Relaxed structures: P41212 Ti5Si4(100) on F-43m BAs(111)B

1 cell of Ti5Si4(100) on 8 of BAs(111)B, with [010] along [10-1]; the film is strained by +1.2% and −3.6% in the plane and +0.6% along its normal. The learned potential PET-MAD placed the film on the substrate, for up to three pairs of terminations. DFT then relaxed up to 6 Å on each side of the interface, with the rest of the substrate held and the rest of the film rigid, and the same atoms of each slab alone.

The interface (64 As, 64 B, 32 Si and 40 Ti atoms), relaxed in r2SCAN+rVV10:
200
Lattice="6.7606 0 0 0 11.7097 0 0 0 48" pbc="T T F"
B 1.694 1.057 6.979
B 0.07 3.866 6.978
B 3.316 3.871 6.981
B 5.074 6.912 6.979
B 3.451 9.72 6.978
B 6.696 9.726 6.981
As 3.495 1.893 7.119
As 6.648 1.885 7.122
As 1.692 5.016 7.12
As 0.115 7.748 7.119
As 3.268 7.74 7.122
As 5.073 10.87 7.12
As 5.074 4.883 7.181
As 1.694 10.738 7.181
B 3.39 1.949 9.27
B 6.756 1.949 9.269
B 1.693 4.89 9.268
B 5.074 4.881 9.326
B 0.009 7.804 9.27
B 3.376 7.804 9.269
B 1.694 10.736 9.326
B 5.074 10.744 9.268
As 3.387 0.005 9.975
As 6.76 0.005 9.975
As 1.693 2.931 9.961
As 5.073 2.926 9.975
As 0.007 5.86 9.975
As 3.38 5.86 9.975
As 1.693 8.781 9.975
As 5.073 8.786 9.961
B 0 0 12.033
B 3.38 0 12.033
B 1.69 2.927 12.033
B 5.07 2.927 12.033
B 0 5.855 12.033
B 3.38 5.855 12.033
B 1.69 8.782 12.033
B 5.07 8.782 12.033
As 1.69 0.976 12.723
As 5.07 0.976 12.723
As 0 3.903 12.723
As 3.38 3.903 12.723
As 1.69 6.831 12.723
As 5.07 6.831 12.723
As 0 9.758 12.723
As 3.38 9.758 12.723
B 1.69 0.976 14.793
B 5.07 0.976 14.793
B 0 3.903 14.793
B 3.38 3.903 14.793
B 1.69 6.831 14.793
B 5.07 6.831 14.793
B 0 9.758 14.793
B 3.38 9.758 14.793
As 0 1.952 15.483
As 3.38 1.952 15.483
As 1.69 4.879 15.483
As 5.07 4.879 15.483
As 0 7.807 15.483
As 3.38 7.807 15.483
As 1.69 10.734 15.483
As 5.07 10.734 15.483
B 0 1.952 17.553
B 3.38 1.952 17.553
B 1.69 4.879 17.553
B 5.07 4.879 17.553
B 0 7.807 17.553
B 3.38 7.807 17.553
B 1.69 10.734 17.553
B 5.07 10.734 17.553
As 0 0 18.243
As 3.38 0 18.243
As 1.69 2.927 18.243
As 5.07 2.927 18.243
As 0 5.855 18.243
As 3.38 5.855 18.243
As 1.69 8.782 18.243
As 5.07 8.782 18.243
B 0 0 20.313
B 3.38 0 20.313
B 1.69 2.927 20.313
B 5.07 2.927 20.313
B 0 5.855 20.313
B 3.38 5.855 20.313
B 1.69 8.782 20.313
B 5.07 8.782 20.313
As 1.69 0.976 21.003
As 5.07 0.976 21.003
As 0 3.903 21.003
As 3.38 3.903 21.003
As 1.69 6.831 21.003
As 5.07 6.831 21.003
As 0 9.758 21.003
As 3.38 9.758 21.003
B 0.009 3.893 23.044
B 1.679 6.816 23.045
B 1.706 0.972 23.083
B 5.097 0.97 23.099
B 3.39 3.894 23.056
B 5.065 6.83 23.058
B 0.003 9.75 23.105
B 3.378 9.766 23.064
As 1.69 4.862 23.718
As 5.086 4.875 23.709
As 3.35 7.815 23.703
As 3.401 1.942 23.766
As 0.039 1.961 23.797
As 0.003 7.782 23.766
As 1.703 10.736 23.792
As 5.064 10.723 23.797
B 5.102 4.89 25.733
B 3.334 7.775 25.735
B 3.451 1.95 25.833
B 1.687 4.871 25.752
B 0.001 7.735 25.838
B 0.075 1.969 25.911
B 5.057 10.707 25.898
B 1.697 10.751 25.881
As 3.367 5.841 26.382
As 5.123 2.965 26.469
As 5.013 8.67 26.454
As 6.746 0.012 26.573
As 1.826 2.986 26.582
As 0.01 5.774 26.601
As 1.674 8.777 26.583
As 3.413 0.046 26.695
B 4.914 8.051 28.447
B 2.505 3.222 28.629
Ti 1.498 11.051 28.555
Si 0.166 8.844 28.656
Si 4.581 3.325 28.844
Ti 3.845 5.826 28.835
Ti 4.801 10.292 28.824
Ti 0.271 4.452 29.044
Ti 2.643 8.302 29.529
Si 1.249 1.905 29.602
Ti 3.671 1.112 29.709
Si 6.256 0.341 29.927
Ti 6.038 7.163 30.142
Si 1.788 6.012 30.215
Si 2.883 10.605 30.642
Si 5.026 4.869 30.78
Ti 0.391 9.891 30.947
Ti 5.951 2.558 30.974
Ti 2.571 3.637 31.061
Si 4.522 8.937 31.176
Si 1.341 7.708 31.794
Ti 1.577 0.678 32.018
Ti 4.973 11.288 31.993
Ti 0.28 5.426 32.133
Ti 3.698 6.544 32.139
Si 3.936 1.81 32.305
Si 0.635 3.041 32.992
Ti 6.042 8.43 33.058
Ti 2.6 9.508 33.102
Ti 4.847 3.973 33.244
Si 2.326 4.72 33.421
Si 0.172 10.808 33.463
Si 3.589 0.134 34.038
Si 5.703 6.173 34.099
Ti 1.467 6.92 34.275
Ti 5.984 1.446 34.39
Ti 2.653 2.48 34.438
Si 4.032 7.85 34.471
Si 0.587 9.102 35.129
Ti 0.288 4.372 35.413
Ti 3.622 5.505 35.407
Ti 4.967 10.227 35.451
Ti 1.631 11.361 35.456
Si 4.668 3.246 35.73
Si 1.223 2.021 36.366
Ti 2.587 8.315 36.411
Ti 3.792 1.067 36.538
Ti 6.046 7.282 36.458
Si 6.31 0.328 36.732
Si 1.654 5.96 36.84
Si 5.094 4.912 37.41
Si 2.965 10.584 37.38
Ti 0.422 9.845 37.597
Ti 5.998 2.566 37.824
Ti 2.67 3.633 37.755
Si 4.623 8.892 37.815
Si 1.212 7.646 38.478
Ti 1.565 0.685 38.64
Ti 3.625 6.516 38.7
Ti 5.05 11.246 38.741
Ti 0.26 5.393 38.92
Si 3.925 1.789 39.015
Ti 2.663 9.385 39.602
Si 0.715 2.989 39.809
Ti 5.973 8.5 39.832
Ti 4.863 3.927 39.988
Si 2.447 4.766 40.24
Si 0.403 10.726 40.16
Si 3.384 0.042 40.641
Ti 5.777 1.28 40.703
Si 5.575 6.232 40.874
Ti 1.414 7.012 40.935
Ti 2.783 2.409 41.129
Si 3.833 7.774 41.123

The strained slab of P41212 Ti5Si4(100) alone (32 Si and 40 Ti atoms), relaxed in r2SCAN+rVV10:
72
Lattice="6.7606 0 0 0 11.7097 0 0 0 25.92" pbc="T T F"
Si 0.307 8.966 6.521
Ti 1.595 11.103 6.893
Ti 3.93 5.902 7.012
Si 4.524 3.468 7.202
Ti 4.871 10.131 7.186
Ti 0.158 4.423 7.334
Si 1.313 1.941 7.715
Ti 2.476 8.366 7.788
Ti 3.751 1.099 7.984
Si 6.301 0.333 8.079
Ti 6.175 7.204 8.181
Si 1.856 5.936 8.347
Si 2.921 10.596 8.91
Si 5.029 4.936 8.995
Ti 0.395 9.831 9.107
Ti 5.992 2.577 9.2
Ti 2.646 3.594 9.246
Si 4.533 8.822 9.339
Si 1.331 7.663 9.982
Ti 1.593 0.674 10.209
Ti 5.022 11.24 10.187
Ti 0.309 5.392 10.306
Ti 3.678 6.528 10.358
Si 3.981 1.776 10.54
Si 0.662 3.016 11.194
Ti 6.051 8.404 11.253
Ti 2.605 9.47 11.306
Ti 4.869 3.956 11.442
Si 2.342 4.692 11.62
Si 0.215 10.773 11.645
Si 3.611 0.107 12.236
Si 5.724 6.146 12.296
Ti 1.488 6.893 12.473
Ti 6.005 1.419 12.588
Ti 2.674 2.453 12.635
Si 4.053 7.823 12.668
Si 0.608 9.075 13.326
Ti 0.31 4.345 13.61
Ti 3.643 5.479 13.604
Ti 4.988 10.2 13.648
Ti 1.652 11.335 13.653
Si 4.69 3.219 13.927
Si 1.244 1.994 14.563
Ti 2.608 8.288 14.608
Ti 3.813 1.04 14.735
Ti 6.067 7.255 14.655
Si 6.331 0.301 14.929
Si 1.675 5.934 15.037
Si 5.115 4.885 15.607
Si 2.986 10.557 15.578
Ti 0.444 9.818 15.795
Ti 6.019 2.539 16.021
Ti 2.691 3.607 15.952
Si 4.644 8.865 16.013
Si 1.233 7.619 16.675
Ti 1.586 0.658 16.837
Ti 3.646 6.489 16.898
Ti 5.071 11.219 16.939
Ti 0.281 5.366 17.117
Si 3.946 1.762 17.212
Ti 2.684 9.358 17.799
Si 0.737 2.962 18.007
Ti 5.994 8.473 18.029
Ti 4.884 3.9 18.185
Si 2.468 4.739 18.437
Si 0.424 10.699 18.357
Si 3.405 0.015 18.838
Ti 5.798 1.254 18.9
Si 5.596 6.205 19.071
Ti 1.435 6.986 19.133
Ti 2.804 2.382 19.326
Si 3.854 7.747 19.32

The interface (64 As, 64 B, 32 Si and 40 Ti atoms), relaxed in r2SCAN+rVV10:
200
Lattice="6.7606 0 0 0 11.7097 0 0 0 48" pbc="T T F"
B 1.694 1.057 6.901
B 0.07 3.866 6.899
B 3.316 3.871 6.902
B 5.074 6.912 6.901
B 3.451 9.72 6.899
B 6.696 9.726 6.902
As 3.495 1.893 7.041
As 6.648 1.885 7.043
As 1.692 5.016 7.041
As 0.115 7.748 7.041
As 3.268 7.74 7.043
As 5.073 10.87 7.041
As 5.074 4.883 7.102
As 1.694 10.738 7.102
B 3.39 1.949 9.191
B 6.756 1.949 9.191
B 1.693 4.89 9.19
B 5.074 4.881 9.248
B 0.009 7.804 9.191
B 3.376 7.804 9.191
B 1.694 10.736 9.248
B 5.074 10.744 9.19
As 3.387 0.005 9.896
As 6.76 0.005 9.897
As 1.693 2.931 9.882
As 5.073 2.926 9.896
As 0.007 5.86 9.896
As 3.38 5.86 9.897
As 1.693 8.781 9.896
As 5.073 8.786 9.882
B 0 0 11.954
B 3.38 0 11.954
B 1.69 2.927 11.954
B 5.07 2.927 11.954
B 0 5.855 11.954
B 3.38 5.855 11.954
B 1.69 8.782 11.954
B 5.07 8.782 11.954
As 1.69 0.976 12.644
As 5.07 0.976 12.644
As 0 3.903 12.644
As 3.38 3.903 12.644
As 1.69 6.831 12.644
As 5.07 6.831 12.644
As 0 9.758 12.644
As 3.38 9.758 12.644
B 1.69 0.976 14.714
B 5.07 0.976 14.714
B 0 3.903 14.714
B 3.38 3.903 14.714
B 1.69 6.831 14.714
B 5.07 6.831 14.714
B 0 9.758 14.714
B 3.38 9.758 14.714
As 0 1.952 15.404
As 3.38 1.952 15.404
As 1.69 4.879 15.404
As 5.07 4.879 15.404
As 0 7.807 15.404
As 3.38 7.807 15.404
As 1.69 10.734 15.404
As 5.07 10.734 15.404
B 0 1.952 17.474
B 3.38 1.952 17.474
B 1.69 4.879 17.474
B 5.07 4.879 17.474
B 0 7.807 17.474
B 3.38 7.807 17.474
B 1.69 10.734 17.474
B 5.07 10.734 17.474
As 0 0 18.164
As 3.38 0 18.164
As 1.69 2.927 18.164
As 5.07 2.927 18.164
As 0 5.855 18.164
As 3.38 5.855 18.164
As 1.69 8.782 18.164
As 5.07 8.782 18.164
B 0 0 20.234
B 3.38 0 20.234
B 1.69 2.927 20.234
B 5.07 2.927 20.234
B 0 5.855 20.234
B 3.38 5.855 20.234
B 1.69 8.782 20.234
B 5.07 8.782 20.234
As 1.69 0.976 20.924
As 5.07 0.976 20.924
As 0 3.903 20.924
As 3.38 3.903 20.924
As 1.69 6.831 20.924
As 5.07 6.831 20.924
As 0 9.758 20.924
As 3.38 9.758 20.924
B 1.691 0.975 22.994
B 5.071 0.995 22.988
B 0.001 3.902 22.982
B 3.384 3.913 22.972
B 1.696 6.841 22.993
B 5.076 6.824 23.015
B 0 9.762 22.985
B 3.381 9.755 22.995
As 1.691 4.883 23.641
As 0.005 1.959 23.692
As 3.377 1.974 23.655
As 5.074 4.857 23.693
As 0.009 7.816 23.674
As 3.387 7.808 23.727
As 1.694 10.722 23.679
As 5.062 10.754 23.652
B 3.368 1.993 25.701
B 1.662 4.902 25.675
B 0.036 7.791 25.721
B 1.692 10.677 25.75
B 5.048 10.766 25.708
B 6.753 1.973 25.779
B 5.096 4.818 25.774
B 3.371 7.808 25.835
As 3.323 0.052 26.399
As 1.686 2.99 26.439
As 3.38 5.765 26.404
As 6.757 5.849 26.442
As 5.164 8.842 26.428
As 0.006 11.705 26.384
As 5.053 2.868 26.561
As 1.639 8.769 26.633
Ti 3.502 7.609 28.299
B 5.3 9.213 28.439
B 1.995 3.154 28.508
Ti 4.93 0.213 28.577
Si 2.517 1.063 28.679
Si 0.688 11.275 28.749
Si 2.937 5.045 28.882
Ti 0.367 6.324 28.932
Ti 1.311 8.939 29.434
Si 3.664 9.862 29.447
Si 5.966 4.1 29.493
Ti 0.319 1.857 29.749
Ti 3.774 2.743 29.929
Si 5.465 7.951 29.975
Si 2.358 6.841 30.471
Ti 5.981 10.354 30.629
Ti 1.326 4.526 30.802
Ti 4.663 5.685 30.881
Ti 2.704 11.586 30.971
Si 5.127 0.92 31.09
Si 1.704 2.189 31.794
Ti 0.335 7.577 31.781
Ti 3.626 8.644 31.865
Ti 5.931 3.13 31.97
Si 1.2 9.926 32.144
Si 3.356 3.87 32.192
Si 0.012 5.331 32.819
Si 4.671 10.97 32.755
Ti 2.54 6.08 32.992
Ti 0.276 0.568 33.109
Ti 3.745 1.615 33.148
Si 5.105 7.02 33.21
Si 1.651 8.251 33.849
Ti 1.352 3.521 34.133
Ti 4.686 4.654 34.127
Ti 6.031 9.376 34.171
Ti 2.695 10.511 34.176
Si 5.732 2.395 34.45
Si 2.291 1.146 35.108
Ti 3.666 7.486 35.138
Ti 0.337 6.446 35.187
Ti 4.853 0.214 35.303
Si 2.73 5.14 35.541
Si 0.614 11.179 35.48
Si 6.128 4.092 36.12
Si 4.002 9.728 36.14
Ti 1.483 8.986 36.321
Ti 3.733 2.784 36.447
Ti 0.283 1.727 36.512
Si 5.685 8.052 36.561
Si 2.352 6.809 37.229
Ti 2.653 11.554 37.384
Ti 6.036 10.418 37.46
Ti 1.307 4.563 37.567
Ti 4.755 5.71 37.57
Si 5.004 0.975 37.782
Si 1.793 2.159 38.412
Ti 0.35 7.61 38.54
Ti 3.696 8.605 38.489
Ti 5.934 3.148 38.634
Si 3.415 3.906 38.848
Si 1.319 9.963 38.765
Si 4.478 10.963 39.425
Ti 0.173 0.536 39.551
Si 0.017 5.366 39.642
Ti 2.578 6.112 39.765
Ti 3.823 1.665 39.965
Si 5.025 6.977 40.064
Ti 6.227 9.49 40.447
Si 1.855 8.475 40.544
Ti 1.418 3.447 40.553
Ti 2.39 10.925 40.773
Ti 4.704 4.442 40.869
Si 5.985 2.286 41.181

The strained slab of P41212 Ti5Si4(100) alone (32 Si and 40 Ti atoms), relaxed in r2SCAN+rVV10:
72
Lattice="6.7606 0 0 0 11.7097 0 0 0 25.92" pbc="T T F"
Si 2.596 0.722 6.641
Ti 3.539 7.534 6.576
Si 0.617 11.19 6.661
Ti 5.008 0.584 6.769
Si 2.938 5.123 7.033
Ti 0.519 6.3 7.006
Si 3.852 9.993 7.335
Si 5.931 3.936 7.533
Ti 1.477 9.02 7.732
Ti 0.433 1.733 7.91
Si 5.613 8.046 7.868
Ti 3.593 2.653 8.106
Si 2.405 6.838 8.671
Ti 6.046 10.43 8.762
Ti 1.295 4.562 8.939
Ti 4.772 5.712 9.01
Ti 2.738 11.572 9.154
Si 5.149 0.974 9.27
Si 1.711 2.224 9.942
Ti 0.326 7.597 9.862
Ti 3.687 8.69 9.904
Ti 5.924 3.168 10.124
Si 3.378 3.914 10.324
Si 1.22 9.946 10.31
Si 4.697 10.989 10.891
Si 0.027 5.365 10.97
Ti 2.553 6.106 11.157
Ti 0.298 0.603 11.257
Ti 3.753 1.646 11.299
Si 5.112 7.063 11.334
Si 1.668 8.282 11.992
Ti 1.37 3.552 12.276
Ti 4.703 4.685 12.27
Ti 6.049 9.407 12.314
Ti 2.713 10.541 12.319
Si 5.75 2.426 12.593
Si 2.309 1.177 13.251
Ti 0.355 6.476 13.33
Ti 3.683 7.517 13.281
Ti 4.87 0.245 13.446
Si 0.631 11.21 13.623
Si 2.747 5.171 13.685
Si 6.145 4.123 14.263
Si 4.019 9.758 14.283
Ti 1.5 9.017 14.464
Ti 3.751 2.815 14.591
Ti 0.3 1.757 14.655
Si 5.702 8.082 14.704
Si 2.37 6.84 15.372
Ti 2.671 11.585 15.527
Ti 6.054 10.448 15.603
Ti 1.325 4.594 15.71
Ti 4.773 5.74 15.713
Si 5.021 1.006 15.926
Si 1.81 2.189 16.555
Ti 3.714 8.636 16.632
Ti 0.368 7.641 16.683
Ti 5.951 3.179 16.777
Si 1.337 9.994 16.908
Si 3.433 3.937 16.991
Si 4.496 10.993 17.568
Ti 0.19 0.566 17.694
Si 0.034 5.397 17.785
Ti 2.596 6.143 17.908
Ti 3.84 1.696 18.108
Si 5.043 7.008 18.207
Ti 6.244 9.521 18.59
Ti 1.435 3.478 18.696
Si 1.873 8.505 18.687
Ti 2.407 10.955 18.916
Ti 4.721 4.473 19.012
Si 6.003 2.317 19.324

The interface (64 As, 64 B, 32 Si and 40 Ti atoms), relaxed in r2SCAN+rVV10:
200
Lattice="6.7606 0 0 0 11.7097 0 0 0 48" pbc="T T F"
B 1.694 1.057 6.558
B 0.07 3.866 6.557
B 3.316 3.871 6.559
B 5.074 6.912 6.558
B 3.451 9.72 6.557
B 6.696 9.726 6.559
As 3.495 1.893 6.698
As 6.648 1.885 6.7
As 1.692 5.016 6.699
As 0.115 7.748 6.698
As 3.268 7.74 6.7
As 5.073 10.87 6.699
As 5.074 4.883 6.759
As 1.694 10.738 6.759
B 3.39 1.949 8.849
B 6.756 1.949 8.848
B 1.693 4.89 8.847
B 0.009 7.804 8.849
B 3.376 7.804 8.848
B 5.074 10.744 8.847
B 5.074 4.881 8.905
B 1.694 10.736 8.905
As 1.693 2.931 9.54
As 5.073 8.786 9.54
As 3.387 0.005 9.554
As 6.76 0.005 9.554
As 5.073 2.926 9.554
As 0.007 5.86 9.554
As 3.38 5.86 9.554
As 1.693 8.781 9.554
B 0 0 11.611
B 3.38 0 11.611
B 1.69 2.927 11.611
B 5.07 2.927 11.611
B 0 5.855 11.611
B 3.38 5.855 11.611
B 1.69 8.782 11.611
B 5.07 8.782 11.611
As 1.69 0.976 12.301
As 5.07 0.976 12.301
As 0 3.903 12.301
As 3.38 3.903 12.301
As 1.69 6.831 12.301
As 5.07 6.831 12.301
As 0 9.758 12.301
As 3.38 9.758 12.301
B 1.69 0.976 14.371
B 5.07 0.976 14.371
B 0 3.903 14.371
B 3.38 3.903 14.371
B 1.69 6.831 14.371
B 5.07 6.831 14.371
B 0 9.758 14.371
B 3.38 9.758 14.371
As 0 1.952 15.061
As 3.38 1.952 15.061
As 1.69 4.879 15.061
As 5.07 4.879 15.061
As 0 7.807 15.061
As 3.38 7.807 15.061
As 1.69 10.734 15.061
As 5.07 10.734 15.061
B 0 1.952 17.131
B 3.38 1.952 17.131
B 1.69 4.879 17.131
B 5.07 4.879 17.131
B 0 7.807 17.131
B 3.38 7.807 17.131
B 1.69 10.734 17.131
B 5.07 10.734 17.131
As 0 0 17.821
As 3.38 0 17.821
As 1.69 2.927 17.821
As 5.07 2.927 17.821
As 0 5.855 17.821
As 3.38 5.855 17.821
As 1.69 8.782 17.821
As 5.07 8.782 17.821
B 0 0 19.891
B 3.38 0 19.891
B 1.69 2.927 19.891
B 5.07 2.927 19.891
B 0 5.855 19.891
B 3.38 5.855 19.891
B 1.69 8.782 19.891
B 5.07 8.782 19.891
As 1.69 0.976 20.581
As 5.07 0.976 20.581
As 0 3.903 20.581
As 3.38 3.903 20.581
As 1.69 6.831 20.581
As 5.07 6.831 20.581
As 0 9.758 20.581
As 3.38 9.758 20.581
B 0.002 3.879 22.645
B 3.378 3.884 22.643
B 5.076 6.824 22.643
B 0.005 9.778 22.639
B 3.375 9.764 22.627
B 1.69 0.987 22.67
B 5.072 1.001 22.659
B 1.688 6.811 22.659
As 1.687 4.839 23.346
As 5.074 4.859 23.289
As 0.006 7.828 23.325
As 3.379 7.803 23.295
As 1.699 10.743 23.332
As 5.06 10.756 23.282
As 0.004 1.952 23.421
As 3.38 1.95 23.389
B 5.065 4.821 25.315
B 3.362 7.763 25.335
B 5.038 10.812 25.301
B 1.716 4.793 25.436
B 0.046 7.862 25.395
B 1.73 10.776 25.388
B 3.418 1.939 25.482
B 6.747 1.954 25.572
As 3.387 5.809 26.027
As 0.027 5.86 25.985
As 5.005 8.858 25.956
As 1.773 8.831 26.135
As 6.746 11.647 26.097
As 3.399 11.703 26.22
As 1.747 2.855 26.282
As 5.046 2.964 26.282
Si 5.412 5.76 27.912
Ti 6.672 7.985 27.852
B 4.857 9.545 27.896
Ti 3.502 7.37 28.055
Si 6.596 10.637 28.341
B 2.002 2.788 28.484
Ti 1.014 4.957 28.698
Ti 2.327 9.653 28.808
Ti 4.572 3.748 28.97
Si 0.124 2.557 29.202
Si 3.229 1.597 29.645
Si 4.929 8.759 29.635
Si 1.427 7.34 29.749
Ti 4.486 11.16 29.838
Si 3.061 5.589 30.126
Ti 1.001 0.253 30.235
Ti 5.692 6.547 30.185
Si 6.535 4.32 30.851
Ti 5.355 2.13 31.14
Ti 2.109 3.271 31.221
Ti 3.374 7.875 31.233
Ti 0.112 9.092 31.25
Si 2.48 10.216 31.369
Si 5.789 11.461 32.017
Ti 4.468 5.122 32.127
Ti 1.02 6.212 32.196
Ti 3.244 0.714 32.264
Si 0.693 1.452 32.498
Si 5.374 7.507 32.596
Si 2.01 8.581 33.148
Si 4.115 2.884 33.184
Ti 6.646 3.631 33.376
Si 2.449 4.565 33.547
Ti 4.398 9.868 33.465
Ti 1.077 10.918 33.478
Si 5.764 5.816 34.205
Ti 5.466 1.086 34.489
Ti 2.039 2.22 34.483
Ti 3.384 6.941 34.527
Ti 0.048 8.076 34.532
Si 3.085 11.67 34.806
Ti 4.451 4.011 35.543
Ti 1.019 5.051 35.494
Si 6.405 10.421 35.464
Ti 2.206 9.489 35.659
Si 4.722 8.743 35.829
Si 0.076 2.698 35.908
Si 3.485 1.646 36.47
Si 1.386 7.301 36.481
Ti 5.609 6.559 36.693
Ti 1.087 0.338 36.804
Si 3.047 5.616 36.912
Ti 4.389 10.992 36.878
Si 6.415 4.372 37.582
Ti 6.748 9.112 37.74
Ti 5.404 2.121 37.938
Ti 2.065 3.242 37.87
Ti 3.476 7.964 37.876
Si 2.344 10.214 38.145
Ti 1.117 6.107 38.711
Si 5.868 11.407 38.818
Ti 4.407 5.253 38.92
Ti 3.27 0.715 38.99
Si 0.745 1.451 39.198
Si 5.61 7.447 39.271
Si 1.787 8.497 39.744
Ti 4.201 9.805 39.922
Si 4.088 2.99 40.005
Ti 6.629 3.705 40.087
Si 2.283 4.499 40.338
Ti 1.198 10.899 40.323
Ti 5.5 1.104 40.898
Ti 1.996 2.023 41.207
Si 3.335 11.607 41.518

The strained slab of P41212 Ti5Si4(100) alone (32 Si and 40 Ti atoms), relaxed in r2SCAN+rVV10:
72
Lattice="6.7606 0 0 0 11.7097 0 0 0 28" pbc="T T F"
Si 5.482 5.732 6.911
Ti 0.066 7.849 7.292
Ti 3.329 6.965 7.586
Ti 0.86 5.053 8.145
Si 6.579 10.337 8.181
Ti 2.22 9.553 8.388
Si 4.772 8.831 8.492
Ti 4.697 3.924 8.566
Si 0.295 2.659 8.742
Si 3.239 1.574 9.224
Si 1.357 7.314 9.287
Ti 5.594 6.552 9.492
Ti 4.446 11.105 9.548
Si 2.982 5.521 9.657
Ti 0.968 0.242 9.769
Si 6.533 4.353 10.36
Ti 5.389 2.114 10.632
Ti 3.449 7.947 10.561
Ti 0.032 9.085 10.633
Ti 2.111 3.245 10.745
Si 2.443 10.201 10.9
Ti 4.473 5.124 11.612
Si 5.81 11.45 11.581
Ti 1.013 6.192 11.689
Ti 3.258 0.686 11.812
Si 0.709 1.433 12.02
Si 5.38 7.495 12.028
Si 2.025 8.53 12.588
Si 4.131 2.878 12.672
Ti 6.655 3.627 12.866
Ti 4.395 9.852 12.945
Si 2.457 4.558 13.04
Ti 1.085 10.88 12.982
Si 5.773 5.81 13.698
Ti 5.474 1.08 13.982
Ti 2.047 2.213 13.976
Ti 3.393 6.934 14.02
Ti 0.057 8.069 14.025
Si 3.094 11.663 14.299
Ti 4.459 4.004 15.036
Ti 1.028 5.045 14.987
Si 6.413 10.414 14.957
Ti 2.214 9.483 15.152
Si 4.73 8.737 15.322
Si 0.085 2.691 15.401
Si 3.493 1.64 15.963
Si 1.395 7.295 15.974
Ti 5.617 6.553 16.186
Ti 1.096 0.332 16.297
Si 3.056 5.609 16.405
Ti 4.397 10.986 16.371
Si 6.423 4.365 17.075
Ti 6.756 9.105 17.233
Ti 5.413 2.114 17.431
Ti 2.074 3.236 17.364
Ti 3.485 7.957 17.369
Si 2.353 10.207 17.638
Ti 1.126 6.1 18.204
Si 5.877 11.401 18.311
Ti 4.415 5.247 18.413
Ti 3.279 0.709 18.483
Si 0.753 1.445 18.691
Si 5.619 7.44 18.764
Si 1.796 8.49 19.238
Ti 4.209 9.799 19.415
Si 4.096 2.983 19.498
Ti 6.637 3.699 19.581
Si 2.292 4.492 19.831
Ti 1.207 10.892 19.816
Ti 5.509 1.098 20.391
Ti 2.005 2.016 20.7
Si 3.344 11.6 21.011
